Tetragonal NdInOSe2 from first principles

NdInOSe2 was derived from LaInOSe2 (P4/nmm; itself a constructed crystal) by replacing La by Nd.

Method
Our DFT code relaxed the cell in PBEsol, with our DFT code's soft PAW datasets, plane waves to 420 eV, Gaussian smearing of 0.1 eV. A copy was also relaxed with the hybrid HSE06 (our DFT code).

Computing times, on virtual CPUs of a shared AMD EPYC server
Method | k-points | One run
PBEsol (our DFT code) | 8×8×3 | 1.9 min on 2 CPUs
r2SCAN (our DFT code) | 8×8×3 | 2.2 min on 2 CPUs
mTASK (VASP) | 8×8×3 | not given
HSE06 (our DFT code) | 8×8×3 | 3.8 min on 16 CPUs
One run is the wall time to compute the 10-atom cell from scratch, at fixed geometry with those k-points, plus any analysis of its bands, orbitals and charges, which differs between methods.

PBEsol: Without U the 4f levels lie too near the Fermi level. HSE06: An open 4f shell can settle in one of several states, which need not be the lowest. HSE06 tends to make a metal's bands too wide and its moments too large, so a GGA is often nearer to measurement. The density of states is a broadened average over interpolated bands, and can be 20% or more from the value at the Fermi level itself. Bulk NdInOSe2 was computed with parallel spins. At its relaxed geometry under PBEsol, the lower of two antiparallel starts ends within 15 meV per magnetic atom, so the true order is left open.

Structure
Tetragonal, P4/nmm (No. 129, origin choice 1), with a = 3.988 Å, c = 13.270 Å
O 2a (0, 0, 0)
Se 2c (1/2, 0, 0.4055), 2c (0, 1/2, 0.1957)
In 2c (0, 1/2, 0.3883)
Nd 2c (1/2, 0, 0.0878)

Stability
At 0 K, the machine-learned potential MACE-MPA-0 finds a vibration that is very soft or unstable.

Properties
Property | PBEsol | HSE06
Formation energy (eV/atom) | −1.738 | n/a
Spin moment per atom (μB) | 0.58 | 0.60
Volume per atom (Å³) | 21.10 | 22.16
Density of states at E_F (states/eV per atom) | 1.31 | 0.65

It has no band gap in PBEsol, and the states at the Fermi level are mainly Nd f. It has none in HSE06 either. r2SCAN in our DFT code disagrees on the band gap, giving 1.00 eV.